Relaxed structures from a DFT study of these cases:
- a Si dangling bond (backed by two Si and one O) with added H near the interface of La-doped HfO2/SiO2 on Si(001)
- a Si dangling bond (backed by two Si and one O) near the interface of La-doped HfO2/SiO2 on Si(001)

They can include metastable forms and reference structures, such as a clean host or a free molecule. Learned potentials proposed many of the starting structures, and made any amorphous part.

A periodic cell (H5Hf29La4O128Si122, net moment 1 μB), relaxed in r2SCAN:
288
Lattice="10.8885 0 0 0 10.8885 0 -0.2157 0.2866 38.3443" pbc="T T T"
Si 7.323 1.516 0.127
Si 6.396 6.62 0.301
Si 3.536 9.494 0.274
Si 9.224 3.988 0.449
Si 1.624 7.03 0.441
Si 4.268 4.369 0.495
Si 9.921 10.058 0.478
Si 0.651 0.984 0.578
Si 5.5 2.644 1.473
Si 5.295 8.341 1.506
Si 10.856 8.235 1.627
Si 2.462 0.058 1.741
Si 7.984 5.53 1.68
Si 8.224 0.109 1.778
Si 10.731 2.801 1.802
Si 2.754 5.544 1.844
Si 3.991 1.437 2.9
Si 6.703 9.616 2.941
Si 6.698 4.075 3.014
Si 9.415 6.912 2.953
Si 1.29 4.166 3.063
Si 4.062 7 3.096
Si 1.233 9.552 3.15
Si 9.416 1.503 3.228
Si 5.312 0.077 4.303
Si 10.78 5.565 4.345
Si 8.062 8.254 4.342
Si 2.671 2.783 4.368
Si 5.379 5.516 4.377
Si 10.791 0.072 4.481
Si 8.022 2.838 4.5
Si 2.644 8.25 4.483
Si 6.625 1.423 5.738
Si 3.99 4.17 5.741
Si 9.44 4.231 5.746
Si 6.752 6.87 5.746
Si 1.314 1.427 5.784
Si 1.256 6.868 5.779
Si 4.018 9.632 5.774
Si 9.41 9.587 5.769
Si 5.328 2.81 7.128
Si 10.815 2.867 7.054
Si 2.624 5.496 7.122
Si 5.373 8.232 7.104
Si 10.792 8.245 7.134
Si 7.986 10.932 7.053
Si 2.669 0.08 7.162
Si 8.1 5.544 7.152
Si 9.156 1.683 8.202
Si 4.002 1.449 8.521
Si 1.277 4.143 8.5
Si 6.706 4.173 8.484
Si 4.017 6.852 8.471
Si 9.463 6.892 8.514
Si 1.356 9.525 8.497
Si 6.719 9.587 8.495
H 10.206 0.8 9.108
Si 5.389 0.084 9.85
Si 5.361 5.521 9.85
Si 2.621 2.78 9.868
Si 8.005 2.804 9.862
Si -0.054 5.525 9.851
Si 2.687 8.171 9.869
Si 8.093 8.244 9.852
Si 0.193 10.758 10.074
Si 9.476 4.111 11.137
Si 4.004 4.126 11.2
Si 6.749 6.865 11.216
Si 4.048 9.593 11.178
Si 9.446 9.589 11.229
Si 1.357 1.444 11.343
Si 6.7 1.417 11.293
Si 1.322 6.823 11.265
Si 8.109 5.411 12.496
Si -0.066 8.245 12.536
Si 5.265 2.769 12.649
Si 10.78 2.829 12.605
Si 2.682 5.406 12.633
Si 5.409 8.27 12.554
Si 2.758 10.932 12.607
Si 8.142 10.976 12.617
Si 9.493 6.784 13.784
Si 6.706 4.133 13.915
Si 4.062 6.866 13.869
Si 1.314 9.618 13.88
Si 9.443 1.498 14.014
Si 6.786 9.601 13.966
Si 3.941 1.403 14.142
Si 1.312 4.039 14.077
Si 0.328 0.449 15.112
Si 7.951 7.895 15.112
Si 2.495 8.032 15.137
Si 0.244 5.82 15.158
Si 5.642 5.774 15.212
Si 5.653 0.287 15.322
Si 7.791 2.611 15.343
Si 2 2.154 15.441
O 1.365 6.937 15.586
O 6.8 6.866 15.676
O 6.74 1.426 15.801
H 5.035 5.204 16.442
O 8.89 8.358 16.374
H -0.086 10.845 16.443
O 3.2 8.564 16.512
O 10.491 5.411 16.594
O 8.238 3.417 16.695
O 5.077 10.453 16.672
O 2.034 2.343 17.109
Si 3.813 9.761 17.395
O 2.659 10.821 17.699
Si 8.914 8.305 17.975
Si 8.148 3.956 18.218
Si 10.528 5.618 18.176
Si 1.925 1.235 18.329
O 7.246 5.297 18.37
O 7.432 7.965 18.512
O 9.436 9.734 18.468
O 0.378 0.805 18.635
O 9.889 7.096 18.578
O 9.628 4.397 18.736
O 1.118 5.588 18.819
O 4.328 9.149 18.804
O 7.519 2.785 19.113
O 5.197 6.684 19.105
Si 6.819 6.619 19.209
Si 10.317 10.669 19.462
O 2.597 1.668 19.73
Si 4.283 7.836 19.777
O 5.74 0.96 19.903
Si 2.06 5.763 20.125
O 2.812 7.206 20.055
O 3.219 4.641 20.165
Si 6.575 2.264 20.31
O 0.341 9.553 20.258
O 9.385 0.569 20.483
O 5.597 3.543 20.704
O 7.298 6.665 20.75
O 2.892 9.865 20.889
O 5.119 8.45 21.046
Hf 4.767 10.584 21.085
O 0.591 3.091 21.25
Si 4.279 4.274 21.337
O 1.066 5.652 21.429
La 9.94 7.401 21.485
Si 1.425 9.766 21.493
O 9.492 4.994 21.574
Hf 2.123 1.941 21.672
O 7.467 2.083 21.657
O 8.477 9.174 21.654
Si 0.043 4.4 21.978
O 4.934 5.549 22.088
O 1.088 0.291 22.237
Hf 8.377 0.269 22.16
O 3.938 0.934 22.338
Hf 6.797 8.285 22.334
O 3.462 3.401 22.418
O 1.094 8.528 22.431
O 6.323 10.395 22.391
La 7.344 4.579 22.514
O 7.835 6.794 23.159
O 9.644 0.545 23.592
O -0.01 4.128 23.56
O 2.655 6.797 23.684
O 10.224 7.415 23.765
O 5.3 8.123 23.837
O 1.959 1.979 23.932
Hf 4.498 6.359 23.924
O 5.799 2.573 24.083
Hf 4.005 1.774 24.209
O 7.578 9.113 24.343
Hf 1.164 7.852 24.438
O 6.211 5.161 24.478
Hf 0.491 0.799 24.577
O 1.363 9.896 24.944
Hf 8.65 7.474 24.979
O 4.168 10.816 25.006
Hf 5.87 9.733 25.252
O 0.807 6.021 25.44
Hf 10.716 4.285 25.525
O 9.002 5.478 25.575
O 10.38 2.158 25.748
Hf 5.986 3.68 25.793
O 4.183 5.846 25.86
O 4.2 2.687 26.173
O 2.256 7.919 26.299
O 9.853 8.464 26.255
O 7.703 2.998 26.421
O 4.813 8.677 26.567
Hf 2.775 9.868 26.557
O 6.662 10.912 26.634
O 1.882 0.874 26.69
O 1.533 3.979 26.808
Hf 2.321 5.923 26.785
O 7.426 7.393 26.819
Hf 9.158 1.984 27.444
O 6.31 5.042 27.367
Hf 5.392 6.864 27.352
O 9.881 4.096 27.535
Hf 8.297 5.447 27.537
O 9.675 10.911 27.734
Hf 3.167 1.99 27.808
O 4.054 10.9 27.937
Hf 9 8.789 28
O 3.791 5.958 28.293
O 1.074 6.133 28.399
O 1.713 9.564 28.405
Hf 6.137 0.355 28.518
O 9.231 6.807 28.691
O -0.151 2.141 28.809
Hf 0.666 4.059 28.81
O 7.603 1.781 28.942
O 5.028 2.135 29.038
O 7.401 9.612 29.016
O 2.509 3.391 29.154
Hf 0.341 11.056 29.154
O 5.768 7.235 29.292
O 8.032 4.641 29.426
O 10.339 9.162 29.488
O 2.256 0.927 29.565
Hf 1.14 7.734 29.695
O 3.202 8.021 29.81
Hf 3.239 10.041 29.961
Hf 6.69 3.298 30.125
O 5.244 10.227 30.137
Hf 4.121 6.178 30.24
O 5.096 4.439 30.52
Hf 6.454 8.64 30.624
O -0.065 4.647 30.654
O 2.162 5.803 30.836
Hf 9.073 5.901 30.805
O 8.094 7.628 30.889
O 10.71 7.153 31.023
La 3.577 2.354 31.139
O -0.097 0.534 31.162
O 1.487 9.258 31.183
O 6.098 2.015 31.644
O 1.174 2.912 31.738
O 5.1 7.449 31.74
O 7.844 4.28 31.838
Si 1.331 4.692 31.798
O 3.343 10.896 31.853
La 9.756 8.973 31.985
Si 0.045 1.798 32.171
O 9.435 2.35 32.284
O 7.231 9.605 32.447
O 2.938 4.318 32.534
O 9.244 6.551 32.922
Si 8.474 3.397 33.051
Hf 2.278 9.704 33.051
O 0.654 5.246 33.15
Si 6.02 1.977 33.269
Si 4.617 7.448 33.305
O 3.084 7.937 33.348
O 4.814 3.049 33.611
O 0.522 1.34 33.677
O 4.788 5.876 33.74
O 5.752 0.472 33.799
Si 3.968 4.464 33.773
O 7.376 2.562 33.898
Si 10.133 5.618 33.864
O 0.29 9.734 33.865
Si 6.461 9.874 33.859
O 9.319 4.233 34.125
O 5.485 8.579 34.091
O 3.051 10.673 34.609
Si 0.038 11.095 34.762
O 9.416 0.55 35.242
O 3.243 4.463 35.188
O 7.388 9.899 35.201
O 10.489 6.208 35.32
Si 2.611 0.417 36
O 2.737 2.034 36.015
O 0.989 11.012 36.071
Si 8.233 10.836 36.216
Si 2.479 3.594 36.3
O 0.93 4.077 36.302
Si 0.078 5.424 36.646
O 7.24 0.998 37.004
O 3.465 10.653 37.229
O 9.026 9.974 37.346
H 6.817 7.43 37.41
O 9.676 5.002 37.505
O 0.954 6.487 37.47
H 0.786 1.833 37.61
O 3.12 3.956 37.719
O 8.002 3.135 38.188
O 5.066 5.77 38.175
O 2.4 8.487 38.213

A periodic cell (H5Hf29La4O128Si122, net moment 1 μB), relaxed in r2SCAN:
288
Lattice="10.8885 0 0 0 10.8885 0 -0.2157 0.2866 38.3443" pbc="T T T"
Si 7.381 1.503 0.121
Si 6.434 6.594 0.317
Si 3.576 9.466 0.276
Si 1.667 6.989 0.426
Si 9.278 3.969 0.462
Si 4.303 4.342 0.498
Si 9.957 10.024 0.485
Si 0.697 0.948 0.593
Si 5.565 2.619 1.446
Si 5.333 8.318 1.517
Si -0.004 8.172 1.606
Si 8.018 5.496 1.697
Si 2.515 0.026 1.751
Si 8.264 0.09 1.783
Si 10.775 2.771 1.813
Si 2.786 5.513 1.85
Si 4.088 1.401 2.873
Si 6.749 9.592 2.949
Si 6.729 4.045 3.025
Si 9.454 6.868 2.977
Si 1.327 4.13 3.078
Si 4.094 6.972 3.099
Si 1.267 9.489 3.113
Si 9.457 1.484 3.242
Si 5.375 0.051 4.331
Si 2.787 2.76 4.305
Si 5.408 5.496 4.382
Si 10.815 5.516 4.384
Si 8.097 8.231 4.353
Si 10.82 10.882 4.434
Si 8.049 2.808 4.518
Si 2.671 8.222 4.481
Si 1.597 1.173 5.546
Si 6.675 1.407 5.788
Si 4.017 4.157 5.751
Si 9.389 4.252 5.785
Si 1.273 6.858 5.786
Si 6.757 6.87 5.757
Si 4.058 9.593 5.772
Si 9.427 9.577 5.784
H 0.658 2.161 6.431
Si 8.062 0.053 7.125
Si 5.344 2.802 7.141
Si 2.633 5.489 7.121
Si 5.389 8.216 7.109
Si 10.802 8.235 7.139
Si 8.077 5.566 7.177
Si 2.737 10.9 7.178
Si 10.548 3.052 7.372
Si 9.363 1.422 8.539
Si 3.995 1.461 8.527
Si 6.716 4.158 8.507
Si 3.998 6.868 8.475
Si 9.455 6.907 8.53
Si 1.28 9.594 8.506
Si 6.716 9.595 8.499
Si 1.28 4.214 8.561
Si 10.82 0.111 9.848
Si 5.38 0.1 9.858
Si 2.6 2.79 9.878
Si 8.015 2.768 9.902
Si 5.348 5.521 9.861
Si 10.819 5.569 9.9
Si 2.642 8.214 9.866
Si 8.079 8.26 9.868
Si 3.973 4.146 11.21
Si 9.444 4.14 11.159
Si 6.722 6.885 11.221
Si 4.016 9.619 11.176
Si 9.434 9.661 11.188
Si 6.656 1.443 11.329
Si 1.255 1.457 11.279
Si 1.298 6.877 11.295
Si 8.077 5.444 12.511
Si 10.792 8.315 12.53
Si 8.109 0.101 12.622
Si 10.75 2.856 12.614
Si 2.652 5.436 12.643
Si 5.374 8.293 12.555
Si 2.685 10.966 12.565
Si 5.221 2.798 12.671
Si 9.462 6.842 13.772
Si 6.671 4.164 13.927
Si 4.036 6.892 13.878
Si 1.279 9.661 13.89
Si 9.405 1.519 14.017
Si 6.75 9.622 13.971
Si 3.872 1.427 14.125
Si 1.276 4.071 14.085
Si 0.286 0.484 15.129
Si 0.208 5.862 15.148
Si 7.92 7.926 15.121
Si 2.466 8.065 15.136
Si 5.613 5.804 15.227
Si 5.596 0.309 15.305
Si 7.749 2.63 15.34
Si 1.958 2.186 15.454
O 1.332 6.973 15.583
O 6.779 6.889 15.689
O 6.675 1.458 15.778
O 8.866 8.385 16.38
H 5.004 5.237 16.457
O 3.168 8.584 16.517
H 10.763 10.871 16.457
O 10.45 5.45 16.583
O 8.206 3.42 16.699
O 5.033 10.483 16.666
O 2.013 2.367 17.123
Si 3.78 9.783 17.398
O 2.621 10.836 17.706
Si 8.894 8.326 17.981
Si 8.127 3.968 18.218
Si 10.505 5.639 18.167
Si 1.901 1.256 18.339
O 7.225 5.31 18.369
O 7.413 7.982 18.517
O 9.419 9.752 18.477
O 0.354 0.833 18.65
O 9.87 7.115 18.582
O 9.61 4.413 18.725
O 1.099 5.603 18.804
O 4.304 9.171 18.805
O 7.506 2.801 19.123
O 5.176 6.703 19.096
Si 6.798 6.633 19.207
Si 10.297 10.689 19.472
O 2.583 1.68 19.738
Si 4.263 7.853 19.771
O 5.726 0.966 19.904
O 2.791 7.223 20.044
Si 2.042 5.778 20.11
O 3.204 4.66 20.154
Si 6.556 2.273 20.312
O 0.323 9.576 20.27
O 9.362 0.585 20.493
O 5.576 3.552 20.699
O 7.275 6.673 20.748
O 2.872 9.881 20.902
O 5.1 8.461 21.042
Hf 4.75 10.594 21.088
O 0.579 3.099 21.248
Si 4.26 4.289 21.33
O 1.05 5.664 21.416
La 9.925 7.408 21.486
Si 1.405 9.781 21.506
O 9.478 4.999 21.574
O 8.457 9.182 21.649
Hf 2.112 1.954 21.68
O 7.443 2.09 21.662
Si 0.033 4.41 21.974
O 4.918 5.56 22.084
Hf 8.351 0.275 22.164
O 1.071 0.305 22.258
O 3.929 0.949 22.342
Hf 6.781 8.287 22.33
O 3.44 3.42 22.413
O 1.072 8.543 22.442
O 6.303 10.398 22.399
La 7.327 4.585 22.506
O 7.826 6.799 23.151
O 9.623 0.545 23.594
O -0.006 4.141 23.557
O 2.641 6.81 23.693
O 10.216 7.4 23.762
O 5.291 8.123 23.836
O 1.956 1.987 23.943
Hf 4.484 6.362 23.924
O 5.788 2.579 24.077
Hf 3.997 1.775 24.218
O 7.573 9.11 24.341
O 6.204 5.165 24.474
Hf 1.147 7.858 24.45
Hf 0.478 0.796 24.559
Hf 8.641 7.466 24.975
O 1.356 9.904 24.954
O 4.166 10.818 25.012
Hf 5.869 9.731 25.252
Hf 10.717 4.285 25.523
O 0.799 6.026 25.451
O 8.997 5.471 25.573
O 10.386 2.156 25.741
Hf 5.992 3.677 25.789
O 4.18 5.846 25.86
O 4.208 2.684 26.181
O 9.861 8.454 26.24
O 2.252 7.923 26.304
O 7.704 2.98 26.413
O 4.816 8.671 26.566
Hf 2.781 9.867 26.562
O 6.67 10.903 26.635
O 1.888 0.867 26.725
O 1.534 3.984 26.805
Hf 2.322 5.925 26.787
O 7.433 7.391 26.818
Hf 5.398 6.859 27.349
Hf 9.166 1.978 27.438
O 6.318 5.039 27.361
O 9.884 4.09 27.534
Hf 8.305 5.447 27.541
O 9.69 10.905 27.724
Hf 3.188 1.98 27.822
O 4.072 10.889 27.944
Hf 9.019 8.785 27.993
O 3.799 5.954 28.294
O 1.084 6.127 28.407
O 1.735 9.554 28.414
Hf 6.155 0.344 28.521
O 9.243 6.806 28.688
O -0.14 2.136 28.804
Hf 0.677 4.051 28.805
O 7.62 1.774 28.942
O 5.045 2.124 29.047
O 7.421 9.601 29.015
Hf 0.362 11.053 29.141
O 2.52 3.384 29.155
O 5.784 7.225 29.289
O 8.039 4.641 29.429
O 10.36 9.157 29.482
O 2.276 0.919 29.577
Hf 1.159 7.727 29.701
O 3.222 8.013 29.82
Hf 3.259 10.032 29.966
Hf 6.708 3.287 30.131
O 5.265 10.215 30.141
Hf 4.138 6.166 30.24
O 5.113 4.427 30.523
Hf 6.474 8.626 30.623
O -0.047 4.637 30.654
O 2.181 5.792 30.84
Hf 9.091 5.89 30.81
O 8.113 7.616 30.894
O -0.164 7.144 31.022
La 3.595 2.341 31.148
O -0.076 0.522 31.152
O 1.504 9.241 31.193
O 6.119 1.999 31.647
O 1.193 2.901 31.737
O 5.125 7.431 31.741
O 7.868 4.259 31.839
Si 1.35 4.68 31.797
O 3.365 10.88 31.859
La 9.778 8.969 31.982
Si 0.069 1.78 32.168
O 9.457 2.327 32.292
O 7.255 9.594 32.447
O 2.957 4.304 32.538
O 9.263 6.533 32.926
Si 8.496 3.377 33.054
Hf 2.303 9.682 33.055
O 0.674 5.231 33.15
Si 6.041 1.958 33.272
Si 4.646 7.429 33.307
O 3.112 7.916 33.352
O 4.833 3.03 33.611
O 0.555 1.316 33.669
O 4.816 5.857 33.742
O 5.776 0.454 33.805
Si 3.991 4.447 33.774
O 7.396 2.545 33.901
Si 10.153 5.6 33.866
O 0.317 9.713 33.869
Si 6.488 9.857 33.861
O 9.34 4.214 34.127
O 5.516 8.559 34.093
O 3.083 10.649 34.612
Si 0.071 11.076 34.761
O 9.449 0.533 35.24
O 3.27 4.444 35.192
O 7.421 9.882 35.2
O 10.512 6.182 35.324
Si 2.645 0.394 36.002
O 2.779 2.011 36.019
O 1.021 10.997 36.071
Si 8.27 10.817 36.214
Si 2.511 3.569 36.302
O 0.957 4.04 36.297
Si 0.125 5.399 36.643
O 7.278 0.979 37.002
O 3.498 10.625 37.229
O 9.064 9.959 37.347
O 1.039 6.454 37.436
H 6.861 7.401 37.428
O 9.738 5.009 37.539
H 0.828 1.804 37.627
O 3.148 3.936 37.722
O 8.081 3.108 38.174
O 5.097 5.752 38.186
O 2.441 8.458 38.222

A periodic cell (H5Hf29La4O128Si122, charge -1), relaxed in r2SCAN:
288
Lattice="10.8885 0 0 0 10.8885 0 -0.2157 0.2866 38.3443" pbc="T T T"
Si 7.32 1.518 0.14
Si 6.391 6.619 0.317
Si 3.531 9.492 0.294
Si 9.22 3.986 0.462
Si 4.268 4.369 0.51
Si 1.62 7.035 0.455
Si 9.921 10.059 0.489
Si 0.649 0.984 0.594
Si 5.497 2.645 1.491
Si 5.291 8.339 1.521
Si 10.851 8.237 1.641
Si 7.982 5.53 1.692
Si 2.458 0.058 1.759
Si 8.22 0.107 1.786
Si 10.727 2.802 1.816
Si 2.75 5.544 1.852
Si 3.985 1.436 2.914
Si 6.698 4.075 3.028
Si 9.411 6.915 2.967
Si 6.699 9.616 2.952
Si 1.288 4.167 3.077
Si 4.058 6.997 3.111
Si 9.41 1.502 3.24
Si 1.228 9.552 3.168
Si 5.311 0.079 4.313
Si 2.668 2.782 4.38
Si 5.378 5.515 4.391
Si 10.775 5.564 4.358
Si 8.058 8.256 4.352
Si 10.787 0.072 4.497
Si 8.018 2.837 4.511
Si 2.641 8.249 4.496
Si 1.315 1.426 5.801
Si 6.63 1.42 5.752
Si 3.99 4.164 5.756
Si 9.439 4.222 5.76
Si 1.256 6.865 5.792
Si 6.755 6.87 5.761
Si 4.02 9.627 5.785
Si 9.406 9.582 5.785
Si 5.335 2.807 7.137
Si 10.809 2.863 7.063
Si 2.623 5.492 7.13
Si 5.374 8.23 7.111
Si 10.796 8.245 7.141
Si 7.982 10.934 7.059
Si 2.67 0.076 7.167
Si 8.103 5.537 7.16
Si 9.121 1.71 8.187
Si 4 1.448 8.525
Si 1.277 4.137 8.507
Si 6.716 4.164 8.492
Si 4.013 6.855 8.477
Si 9.463 6.894 8.519
Si 1.359 9.524 8.503
Si 6.722 9.584 8.498
H 10.203 0.81 9.098
Si 5.395 0.085 9.85
Si 5.365 5.526 9.844
Si 8.096 8.248 9.85
Si 2.62 2.778 9.869
Si 8.007 2.802 9.867
Si -0.051 5.523 9.852
Si 2.685 8.173 9.866
Si 0.197 10.772 10.057
Si 9.476 4.109 11.138
Si 4.005 4.129 11.192
Si 6.753 6.872 11.213
Si 4.048 9.591 11.175
Si 9.455 9.594 11.22
Si 1.363 1.439 11.347
Si 6.708 1.418 11.297
Si 1.328 6.825 11.265
Si 8.112 5.414 12.485
Si -0.06 8.256 12.522
Si 5.413 8.272 12.544
Si 5.266 2.769 12.636
Si 10.788 2.832 12.595
Si 2.688 5.406 12.624
Si 2.76 10.932 12.6
Si 8.147 10.974 12.606
Si 9.5 6.79 13.768
Si 6.711 4.13 13.901
Si 4.069 6.867 13.861
Si 1.325 9.614 13.876
Si 9.449 1.499 13.999
Si 6.789 9.601 13.959
Si 3.946 1.403 14.126
Si 1.321 4.038 14.069
Si 0.34 0.454 15.095
Si 0.249 5.822 15.138
Si 7.952 7.892 15.093
Si 2.501 8.026 15.13
Si 5.651 5.773 15.196
Si 5.659 0.296 15.31
Si 7.796 2.608 15.324
Si 2.012 2.153 15.422
O 1.368 6.935 15.595
O 6.811 6.862 15.68
O 6.749 1.427 15.812
H 5.044 5.205 16.429
O 8.886 8.36 16.368
H -0.073 10.862 16.433
O 3.206 8.553 16.52
O 10.483 5.418 16.58
O 8.244 3.415 16.689
O 5.069 10.472 16.671
O 2.046 2.336 17.106
Si 3.814 9.762 17.382
O 2.648 10.801 17.722
Si 8.915 8.307 17.961
Si 8.155 3.957 18.202
Si 10.527 5.623 18.155
Si 1.927 1.234 18.316
O 7.25 5.296 18.373
O 7.437 7.97 18.521
O 9.435 9.734 18.468
O 9.89 7.1 18.578
O 0.379 0.815 18.651
O 9.63 4.406 18.734
O 1.117 5.594 18.806
O 4.337 9.163 18.807
O 7.528 2.794 19.115
O 5.199 6.685 19.1
Si 6.822 6.619 19.201
Si 10.313 10.672 19.454
O 2.599 1.668 19.726
Si 4.285 7.839 19.76
O 5.736 0.97 19.896
O 2.813 7.21 20.042
Si 2.058 5.769 20.105
O 3.214 4.643 20.154
Si 6.574 2.272 20.298
O 0.327 9.557 20.268
O 9.374 0.568 20.478
O 5.596 3.553 20.696
O 7.292 6.665 20.75
O 2.878 9.873 20.892
O 5.109 8.448 21.043
Hf 4.758 10.581 21.058
O 0.592 3.093 21.257
Si 4.273 4.277 21.325
O 1.067 5.659 21.415
La 9.936 7.403 21.462
Si 1.413 9.771 21.497
O 9.495 4.996 21.592
Hf 2.126 1.938 21.656
O 7.458 2.089 21.653
O 8.474 9.171 21.659
Si 0.053 4.409 21.978
Hf 8.364 0.272 22.147
O 4.918 5.553 22.083
O 1.079 0.296 22.246
O 3.939 0.927 22.331
Hf 6.787 8.286 22.324
O 3.461 3.397 22.405
O 1.087 8.534 22.438
O 6.316 10.393 22.37
La 7.333 4.587 22.494
O 7.814 6.793 23.162
O 9.628 0.553 23.584
O 0.024 4.146 23.564
O 2.638 6.795 23.703
O 10.212 7.412 23.754
O 5.29 8.124 23.836
O 1.963 1.979 23.936
Hf 4.486 6.361 23.92
O 5.802 2.558 24.081
Hf 4.004 1.765 24.197
O 7.569 9.113 24.344
Hf 1.145 7.861 24.443
O 6.191 5.15 24.467
Hf 0.481 0.803 24.554
O 1.35 9.907 24.95
Hf 8.642 7.472 24.97
O 4.162 10.812 25.009
Hf 5.864 9.727 25.255
Hf 10.715 4.291 25.523
O 0.784 6.04 25.46
O 8.99 5.474 25.57
O 10.382 2.161 25.74
Hf 5.989 3.669 25.784
O 4.178 5.857 25.861
O 4.201 2.684 26.171
O 9.851 8.463 26.246
O 2.249 7.931 26.3
O 7.704 2.984 26.415
O 4.811 8.673 26.572
Hf 2.773 9.875 26.56
O 6.661 10.906 26.637
O 1.881 0.873 26.714
O 1.531 3.992 26.802
Hf 2.317 5.935 26.783
O 7.425 7.392 26.817
Hf 9.162 1.983 27.438
O 6.311 5.038 27.357
Hf 5.392 6.86 27.351
O 9.879 4.097 27.534
Hf 8.297 5.45 27.537
O 9.679 10.911 27.729
Hf 3.179 1.987 27.812
O 4.061 10.898 27.94
Hf 9.005 8.788 27.996
O 3.789 5.957 28.294
O 1.077 6.136 28.403
O 1.72 9.563 28.412
Hf 6.143 0.35 28.52
O 9.233 6.809 28.687
O -0.146 2.142 28.803
Hf 0.67 4.061 28.805
O 7.609 1.78 28.941
O 5.035 2.132 29.04
O 7.406 9.608 29.017
Hf 0.349 11.057 29.147
O 2.512 3.391 29.15
O 5.772 7.231 29.292
O 8.029 4.646 29.426
O 10.345 9.162 29.483
O 2.264 0.926 29.571
Hf 1.145 7.736 29.702
O 3.208 8.02 29.813
Hf 3.241 10.04 29.971
Hf 6.694 3.295 30.126
O 5.248 10.223 30.14
Hf 4.124 6.176 30.241
O 5.1 4.437 30.517
O -0.061 4.647 30.649
Hf 6.458 8.635 30.627
O 2.164 5.802 30.836
Hf 9.077 5.897 30.811
O 8.098 7.623 30.89
O 10.711 7.153 31.025
La 3.579 2.352 31.145
O -0.096 0.532 31.152
O 1.493 9.257 31.186
O 6.1 2.012 31.642
O 1.174 2.909 31.734
O 5.104 7.445 31.74
O 7.848 4.274 31.836
Si 1.334 4.689 31.798
O 3.346 10.897 31.86
La 9.76 8.973 31.991
Si 0.046 1.792 32.167
O 9.435 2.342 32.276
O 7.235 9.6 32.448
O 2.94 4.314 32.53
O 9.247 6.539 32.922
Si 8.478 3.389 33.05
O 0.656 5.244 33.147
Hf 2.282 9.706 33.066
Si 6.021 1.972 33.268
Si 4.62 7.444 33.307
O 3.088 7.934 33.346
O 4.814 3.045 33.604
O 0.524 1.33 33.668
O 4.788 5.87 33.734
O 5.752 0.466 33.792
Si 3.966 4.458 33.776
O 7.377 2.557 33.894
Si 10.137 5.611 33.871
O 0.291 9.731 33.861
Si 6.467 9.871 33.864
O 9.326 4.222 34.12
O 5.49 8.574 34.088
O 3.05 10.668 34.619
Si 0.034 11.092 34.764
O 9.41 0.547 35.228
O 3.239 4.457 35.185
O 7.392 9.9 35.201
O 10.488 6.202 35.323
Si 2.607 0.416 36.015
O 2.73 2.034 36.001
O 0.985 11.008 36.067
Si 8.234 10.84 36.225
Si 2.478 3.593 36.311
O 0.932 4.084 36.303
Si 0.076 5.425 36.663
O 7.24 1.001 37.001
O 3.459 10.655 37.238
O 9.037 9.979 37.342
H 6.809 7.428 37.422
O 9.671 4.997 37.507
O 0.948 6.496 37.474
H 0.789 1.826 37.622
O 3.133 3.95 37.717
O 8.002 3.134 38.183
O 5.063 5.769 38.179
O 2.392 8.492 38.212
